Relaxed structures: Fm-3m Al(111) on Pmc21 AlGaN2(110) [wurtzite (10-10)]

15 cells of Al(111) on 3 of AlGaN2(110), with [01-1] along [1-11]; the film is strained by −2.3% and −4.5% in the plane and +2.8% along its normal. The learned potential PET-MAD placed the film on the substrate, for up to three pairs of terminations. DFT then relaxed up to 6 Å on each side of the interface, with the rest of the substrate held and the rest of the film rigid, and the same atoms of each slab alone.

The interface (Al132Ga42N84), relaxed in r2SCAN+rVV10:
258
Lattice="5.0877 6.2776 0 -10.1755 6.2776 0 0 0 44.8" pbc="T T F"
N -4.49 3.94 6.614
N 0.598 3.94 6.614
N -9.512 7.01 6.617
N -4.424 7.01 6.617
N 0.664 7.01 6.617
N -4.49 10.217 6.614
Ga -2.697 3.917 6.839
Ga 2.391 3.917 6.839
Al -7.765 7.046 6.839
Al -2.677 7.046 6.839
Al 2.41 7.046 6.839
Ga -2.696 10.195 6.839
Ga 0.029 2.321 7.391
N -6.957 5.51 7.43
Al -5.067 5.492 7.398
N -1.869 5.51 7.43
Al 0.021 5.492 7.398
N 3.219 5.51 7.43
Ga -5.059 8.599 7.391
Ga 0.029 8.599 7.391
Al -5.067 11.77 7.398
N -1.926 2.312 7.491
N -7.013 8.59 7.491
N -1.926 8.59 7.491
Al -2.553 2.336 9.332
N 0.655 2.307 9.312
Ga -7.652 5.49 9.331
N -4.51 5.511 9.27
Ga -2.564 5.49 9.331
N 0.578 5.511 9.27
Ga 2.524 5.49 9.331
Al -7.641 8.614 9.332
N -4.433 8.585 9.312
Al -2.553 8.614 9.332
N 0.655 8.585 9.312
N -4.51 11.789 9.27
Al 0.013 0.779 10.182
Ga -5.071 3.901 10.185
N -1.951 3.882 10.208
Ga 0.016 3.901 10.185
N 3.137 3.882 10.208
N -6.972 7.082 10.172
Al -5.074 7.056 10.182
N -1.885 7.082 10.172
Al 0.013 7.056 10.182
N 3.203 7.082 10.172
Ga -5.071 10.179 10.185
N -1.951 10.16 10.208
N 0.58 0.807 11.987
N -4.433 3.876 12.028
Al -2.544 3.909 12.009
N 0.655 3.876 12.028
Al 2.544 3.909 12.009
Ga -7.634 7.059 12.002
N -4.507 7.085 11.987
Ga -2.546 7.059 12.002
N 0.58 7.085 11.987
Ga 2.542 7.06 12.002
N -4.433 10.154 12.028
Al -2.544 10.186 12.009
Al 0 2.348 12.911
N -1.889 2.38 12.892
N -7.051 5.449 12.933
N -1.963 5.449 12.933
N 3.124 5.449 12.933
Ga -5.09 5.475 12.918
Ga -0.002 5.475 12.918
Al -5.088 8.626 12.911
Al 0 8.626 12.911
N -6.977 8.658 12.892
N -1.889 8.658 12.892
Ga -5.09 11.752 12.918
Ga -2.546 2.354 14.722
N 0.58 2.379 14.707
N -4.433 5.448 14.747
N 0.655 5.448 14.747
Al -7.632 5.481 14.729
Al -2.544 5.481 14.729
Al 2.544 5.481 14.729
Ga -7.634 8.632 14.722
Ga -2.546 8.632 14.722
N -4.507 8.657 14.707
N 0.58 8.657 14.707
N -4.433 11.726 14.747
Ga -0.002 0.769 15.638
Al -5.088 3.92 15.631
Al 0 3.92 15.631
N -1.889 3.952 15.612
N 3.199 3.952 15.612
Ga -5.09 7.047 15.638
Ga -0.002 7.047 15.638
Al -5.088 10.198 15.631
N -1.889 10.23 15.612
N -7.051 7.022 15.652
N -1.963 7.022 15.652
N 3.124 7.022 15.652
Ga -2.546 3.926 17.442
Ga 2.542 3.926 17.442
N -4.507 3.951 17.427
N 0.58 3.951 17.427
Al -7.632 7.053 17.449
Al -2.544 7.053 17.449
Al 2.544 7.053 17.449
N -4.507 10.229 17.427
Ga -2.546 10.204 17.442
N -9.52 7.02 17.467
N -4.433 7.02 17.467
N 0.655 7.02 17.467
N -6.977 5.524 18.332
N -1.889 5.524 18.332
N 3.199 5.524 18.332
N -1.963 2.316 18.372
Ga -0.002 2.341 18.358
Al -5.088 5.492 18.351
Al 0 5.492 18.351
N -7.051 8.594 18.372
Ga -5.09 8.619 18.358
N -1.963 8.594 18.372
Ga -0.002 8.619 18.358
Al -5.088 11.77 18.351
N -4.51 5.529 20.14
Ga -2.552 5.508 20.144
N 0.596 5.522 20.138
Al -2.535 2.344 20.165
N 0.654 2.31 20.196
Ga -7.638 5.503 20.171
Ga 2.554 5.506 20.172
Al -7.63 8.614 20.181
N -4.445 8.588 20.188
Al -2.554 8.622 20.152
N 0.662 8.595 20.177
N -4.507 11.801 20.155
Ga -5.099 3.919 21.046
N -1.95 3.904 21.039
N -1.881 7.101 21.017
Al 0.01 0.781 21.102
Ga 0.003 3.922 21.067
N 3.129 3.887 21.085
N -6.998 7.086 21.102
Al -5.108 7.056 21.075
Al 0.009 7.059 21.053
N 3.209 7.105 21.071
Ga -5.091 10.194 21.081
N -1.962 10.155 21.064
Al -2.545 3.965 22.809
Ga -2.538 7.098 22.836
N 0.607 7.081 22.844
N 0.584 0.798 22.935
N -4.417 3.913 22.856
N 0.649 3.906 22.9
Al 2.537 3.913 22.878
N -4.494 7.079 22.861
Ga 2.552 7.102 22.914
Al -2.518 10.147 22.862
N -4.407 10.164 22.901
Ga -7.627 7.04 22.983
N -1.882 2.483 23.737
N -2.009 5.497 23.727
Al -5.05 8.625 23.743
Al 0.072 8.647 23.688
Al -0.005 2.38 23.77
N -7.032 5.377 23.796
N 3.078 5.466 23.77
N -1.798 8.634 23.756
N -6.929 8.685 23.788
Ga -5.059 5.473 23.89
Ga -0.024 5.505 23.868
Ga -5.107 11.734 23.92
Al -2.757 5.727 25.523
Al -2.076 3.059 25.563
Al -7.414 4.806 25.599
Al 2.46 5.314 25.582
Al -1.659 8.379 25.703
Al -6.963 8.922 25.691
Al -4.757 3.994 26.341
Al 0.624 3.068 26.404
Al -4.138 8.587 26.405
Al -5.069 11.071 26.443
Al -0.302 5.554 26.495
Al 1.158 7.709 26.454
Al -5.738 6.564 26.636
Al -1.104 0.94 26.74
Al -8.469 6.952 26.714
Al -2.581 9.119 28.75
Al 2.141 3.682 28.832
Al -0.592 4.086 28.838
Al -3.285 4.543 28.772
Al -6.01 4.94 28.85
Al 1.127 6.182 28.821
Al -1.609 6.605 28.845
Al -4.278 7.033 28.847
Al 0.073 8.715 28.769
Al -5.334 9.533 28.785
Al 0.419 1.601 28.921
Al -2.311 2.036 28.91
Al 3.81 5.741 28.95
Al -3.62 11.61 28.906
Al -7.021 7.467 28.965
Al -0.833 2.588 31.241
Al -3.546 3.006 31.241
Al 0.863 4.68 31.241
Al -1.85 5.099 31.241
Al -4.564 5.517 31.241
Al -7.277 5.936 31.241
Al -9.991 6.354 31.241
Al 2.559 6.773 31.241
Al -0.154 7.191 31.241
Al -2.868 7.61 31.241
Al -5.581 8.028 31.241
Al -8.295 8.447 31.241
Al -1.172 9.702 31.241
Al -3.885 10.121 31.241
Al -6.599 10.539 31.241
Al -1.059 1.053 33.601
Al 0.637 3.146 33.601
Al -2.076 3.564 33.601
Al -4.79 3.983 33.601
Al 2.333 5.238 33.601
Al -0.381 5.657 33.601
Al -3.094 6.075 33.601
Al -5.807 6.494 33.601
Al -8.521 6.912 33.601
Al 1.315 7.749 33.601
Al -1.398 8.168 33.601
Al -4.112 8.586 33.601
Al -6.825 9.005 33.601
Al -2.416 10.679 33.601
Al -5.129 11.097 33.601
Al 0.412 1.604 35.963
Al -2.301 2.023 35.963
Al 2.108 3.697 35.963
Al -0.605 4.115 35.963
Al -3.319 4.534 35.963
Al -6.032 4.952 35.963
Al 3.804 5.789 35.963
Al 1.091 6.208 35.963
Al -1.623 6.626 35.963
Al -4.336 7.045 35.963
Al -7.05 7.463 35.963
Al 0.073 8.719 35.963
Al -2.64 9.137 35.963
Al -5.354 9.556 35.963
Al -3.658 11.648 35.963
Al -0.826 2.578 38.336
Al -3.539 2.997 38.336
Al 0.87 4.671 38.336
Al -1.843 5.089 38.336
Al -4.557 5.508 38.336
Al -7.27 5.926 38.336
Al -9.984 6.345 38.336
Al 2.566 6.763 38.336
Al -0.147 7.182 38.336
Al -2.861 7.601 38.336
Al -5.574 8.019 38.336
Al -8.288 8.438 38.336
Al -1.165 9.693 38.336
Al -3.878 10.111 38.336
Al -6.592 10.53 38.336

The strained slab of Fm-3m Al(111) alone (Al90), relaxed in r2SCAN+rVV10:
90
Lattice="5.0877 6.2776 0 -10.1755 6.2776 0 0 0 25.6" pbc="T T F"
Al -0.99 1.023 6.803
Al 0.706 3.116 6.803
Al -2.008 3.534 6.803
Al -4.721 3.953 6.803
Al 2.402 5.208 6.803
Al -0.312 5.627 6.803
Al -3.025 6.045 6.803
Al -5.739 6.464 6.803
Al -8.452 6.883 6.803
Al 1.384 7.719 6.803
Al -1.329 8.138 6.803
Al -4.043 8.556 6.803
Al -6.756 8.975 6.803
Al -2.347 10.649 6.803
Al -5.06 11.068 6.803
Al 0.465 1.554 9.243
Al -2.248 1.972 9.243
Al 2.161 3.646 9.243
Al -0.552 4.065 9.243
Al -3.266 4.483 9.243
Al -5.979 4.902 9.243
Al 3.857 5.739 9.243
Al 1.144 6.158 9.243
Al -1.57 6.576 9.243
Al -4.283 6.995 9.243
Al -6.997 7.413 9.243
Al 0.126 8.668 9.243
Al -2.587 9.087 9.243
Al -5.301 9.506 9.243
Al -3.605 11.598 9.243
Al -0.8 2.546 11.617
Al -3.513 2.964 11.617
Al 0.896 4.638 11.617
Al -1.817 5.057 11.617
Al -4.531 5.475 11.617
Al -7.244 5.894 11.617
Al -9.958 6.312 11.617
Al 2.592 6.731 11.617
Al -0.121 7.149 11.617
Al -2.835 7.568 11.617
Al -5.548 7.986 11.617
Al -8.262 8.405 11.617
Al -1.139 9.66 11.617
Al -3.852 10.079 11.617
Al -6.566 10.497 11.617
Al -1.026 1.011 13.977
Al 0.67 3.104 13.977
Al -2.043 3.522 13.977
Al -4.757 3.941 13.977
Al 2.366 5.196 13.977
Al -0.347 5.615 13.977
Al -3.061 6.033 13.977
Al -5.774 6.452 13.977
Al -8.488 6.87 13.977
Al 1.349 7.707 13.977
Al -1.365 8.126 13.977
Al -4.078 8.544 13.977
Al -6.792 8.963 13.977
Al -2.382 10.637 13.977
Al -5.096 11.055 13.977
Al 0.446 1.562 16.339
Al -2.268 1.981 16.339
Al 2.141 3.655 16.339
Al -0.572 4.073 16.339
Al -3.286 4.492 16.339
Al -5.999 4.91 16.339
Al 3.837 5.747 16.339
Al 1.124 6.166 16.339
Al -1.59 6.584 16.339
Al -4.303 7.003 16.339
Al -7.017 7.421 16.339
Al 0.106 8.677 16.339
Al -2.607 9.095 16.339
Al -5.321 9.514 16.339
Al -3.625 11.607 16.339
Al -0.792 2.536 18.712
Al -3.506 2.955 18.712
Al 0.903 4.629 18.712
Al -1.81 5.048 18.712
Al -4.523 5.466 18.712
Al -7.237 5.885 18.712
Al -9.95 6.303 18.712
Al 2.599 6.721 18.712
Al -0.114 7.14 18.712
Al -2.828 7.559 18.712
Al -5.541 7.977 18.712
Al -8.255 8.396 18.712
Al -1.132 9.651 18.712
Al -3.845 10.07 18.712
Al -6.559 10.488 18.712
